Relaxed structures: Pmmn RuB2(100) on Fm-3m PbF2(111)

3 cells of RuB2(100) on 4 of PbF2(111), with [001] along [10-1]; the film is strained by +3.6% and +3.2% in the plane and −1.6% along its normal. The learned potential PET-MAD placed the film on the substrate, for up to three pairs of terminations. DFT then relaxed up to 6 Å on each side of the interface, with the rest of the substrate held and the rest of the film rigid, and the same atoms of each slab alone.

The interface (48 B, 48 F, 24 Pb and 24 Ru atoms), relaxed in r2SCAN+rVV10:
144
Lattice="4.1675 0 0 0 14.4366 0 0 0 43.2" pbc="T T F"
F 4.166 0.006 6.669
F 2.083 3.616 6.669
F 4.166 7.225 6.669
F 2.083 10.834 6.669
Pb 2.077 1.208 7.332
Pb 4.161 4.817 7.332
Pb 2.077 8.426 7.332
Pb 4.161 12.036 7.332
F 4.167 2.412 8.258
F 2.083 6.021 8.258
F 4.167 9.63 8.258
F 2.083 13.24 8.258
F 2.085 1.206 9.793
F 0.001 4.815 9.793
F 2.085 8.425 9.793
F 0.001 12.034 9.793
Pb 4.164 2.409 10.719
Pb 2.08 6.019 10.719
Pb 4.164 9.628 10.719
Pb 2.08 13.237 10.719
F 0 0 11.589
F 2.084 3.609 11.589
F 0 7.218 11.589
F 2.084 10.828 11.589
F 0 2.406 13.29
F 2.084 6.015 13.29
F 0 9.624 13.29
F 2.084 13.234 13.29
Pb 0 0 14.141
Pb 2.084 3.609 14.141
Pb 0 7.218 14.141
Pb 2.084 10.828 14.141
F 2.084 1.203 14.992
F 0 4.812 14.992
F 2.084 8.421 14.992
F 0 12.031 14.992
F 0 0 16.693
F 2.084 3.609 16.693
F 0 7.218 16.693
F 2.084 10.828 16.693
Pb 2.084 1.203 17.544
Pb 0 4.812 17.544
Pb 2.084 8.421 17.544
Pb 0 12.031 17.544
F 0 2.406 18.394
F 2.084 6.015 18.394
F 0 9.624 18.394
F 2.084 13.234 18.394
F 2.084 1.203 20.096
F 0 4.812 20.096
F 2.084 8.421 20.096
F 0 12.031 20.096
Pb 0.002 2.418 20.946
Pb 4.166 9.629 20.917
Pb 2.081 13.261 20.943
Pb 2.073 5.961 20.986
F 4.165 14.416 21.709
F 2.087 3.627 21.774
F 4.159 7.179 21.837
F 2.089 10.808 21.837
F 2.057 1.178 23.379
F 4.155 2.669 23.5
F 0.013 10.061 23.48
F 2.15 12.973 23.473
F 1.954 5.823 23.585
F 2.091 8.447 23.597
Pb 4.08 0.125 24.134
Pb 0.099 7.324 24.187
Pb 2.113 10.738 24.254
Pb 2.062 3.38 24.402
F 4.126 4.743 25.404
F 4.15 12.283 25.419
B 0.041 5.165 26.788
B 0.045 11.834 26.781
B 0.134 0.432 27.001
B 0.131 2.139 26.985
Ru 2.256 1.287 27.052
Ru 2.178 6.112 27.113
B 0.067 6.91 27.066
B 0.077 10.066 27.065
Ru 2.177 10.851 27.082
Ru 0.953 8.491 28.147
B 3.126 2.779 28.238
Ru 0.996 3.681 28.163
B 3.131 4.604 28.212
B 3.13 12.377 28.202
Ru 0.999 13.302 28.173
B 3.127 14.206 28.228
B 3.08 7.576 28.272
B 3.077 9.391 28.265
B 0.127 11.83 29.649
B 0.131 0.34 29.664
Ru 2.303 1.269 29.746
B 0.131 2.197 29.667
B 0.131 5.148 29.656
B 0.128 6.987 29.678
B 0.126 9.99 29.673
Ru 2.305 6.071 29.778
Ru 2.3 10.907 29.762
Ru 1.008 3.672 31.025
Ru 1.005 8.491 31.016
Ru 1.005 13.297 31.028
B 3.175 2.747 31.092
B 3.175 4.595 31.093
B 3.171 7.562 31.094
B 3.169 9.415 31.089
B 3.173 12.377 31.091
B 3.174 14.226 31.09
B 0.194 0.339 32.498
Ru 2.35 1.268 32.527
B 0.195 2.195 32.5
B 0.194 5.151 32.498
Ru 2.35 6.08 32.527
B 0.195 7.008 32.5
B 0.194 9.963 32.498
Ru 2.35 10.892 32.527
B 0.195 11.82 32.5
Ru 1.058 3.675 33.828
Ru 1.058 8.487 33.828
Ru 1.058 13.299 33.828
B 3.233 2.758 33.913
B 3.232 4.589 33.915
B 3.233 7.571 33.913
B 3.232 9.401 33.915
B 3.233 12.383 33.913
B 3.232 14.213 33.915
B 0.261 0.358 35.348
B 0.261 5.17 35.348
B 0.261 9.983 35.348
Ru 2.408 1.27 35.393
B 0.262 2.178 35.351
Ru 2.408 6.082 35.393
B 0.262 6.99 35.351
Ru 2.408 10.894 35.393
B 0.262 11.803 35.351
Ru 1.093 3.675 36.525
Ru 1.093 8.488 36.525
Ru 1.093 13.3 36.525
B 3.237 2.833 36.557
B 3.233 4.523 36.557
B 3.237 7.645 36.557
B 3.233 9.335 36.557
B 3.237 12.458 36.557
B 3.233 14.147 36.557

The strained slab of Pmmn RuB2(100) alone (48 B and 24 Ru atoms), relaxed in r2SCAN+rVV10:
72
Lattice="4.1675 0 0 0 14.4366 0 0 0 23.04" pbc="T T F"
B 0.058 0.343 6.706
B 0.058 2.05 6.706
B 0.058 5.156 6.706
B 0.058 6.862 6.706
B 0.058 9.968 6.706
B 0.058 11.674 6.706
Ru 2.211 1.196 6.819
Ru 2.211 6.009 6.819
Ru 2.211 10.821 6.819
Ru 0.94 3.603 7.86
Ru 0.94 8.415 7.86
Ru 0.94 13.227 7.86
B 3.072 2.695 7.957
B 3.071 4.51 7.956
B 3.072 7.507 7.957
B 3.071 9.322 7.957
B 3.072 12.319 7.957
B 3.071 14.134 7.956
B 0.099 0.272 9.387
B 0.099 2.121 9.387
B 0.099 5.084 9.387
B 0.099 6.933 9.387
B 0.099 9.896 9.387
B 0.099 11.745 9.387
Ru 2.276 1.196 9.494
Ru 2.276 6.008 9.493
Ru 2.276 10.821 9.494
Ru 0.983 3.602 10.738
Ru 0.983 8.415 10.738
Ru 0.983 13.227 10.738
B 3.149 2.676 10.816
B 3.148 4.529 10.816
B 3.149 7.488 10.816
B 3.148 9.341 10.816
B 3.149 12.3 10.816
B 3.148 14.153 10.816
B 0.171 0.268 12.222
B 0.173 2.124 12.224
B 0.171 5.08 12.222
B 0.173 6.937 12.224
B 0.171 9.892 12.222
B 0.173 11.749 12.224
Ru 2.328 1.197 12.252
Ru 2.328 6.009 12.252
Ru 2.328 10.821 12.252
B 3.211 2.687 13.638
Ru 1.036 3.604 13.553
B 3.209 4.518 13.639
B 3.211 7.5 13.638
Ru 1.036 8.416 13.553
B 3.209 9.33 13.639
B 3.211 12.312 13.638
Ru 1.036 13.228 13.553
B 3.209 14.142 13.639
B 0.239 0.287 15.072
Ru 2.386 1.199 15.118
B 0.24 2.107 15.076
B 0.239 5.099 15.072
Ru 2.386 6.011 15.118
B 0.24 6.919 15.076
B 0.239 9.912 15.072
Ru 2.386 10.823 15.118
B 0.24 11.732 15.076
Ru 1.071 3.604 16.25
Ru 1.071 8.417 16.25
Ru 1.071 13.229 16.25
B 3.214 2.762 16.281
B 3.21 4.452 16.281
B 3.214 7.574 16.281
B 3.21 9.264 16.281
B 3.214 12.387 16.281
B 3.21 14.076 16.281
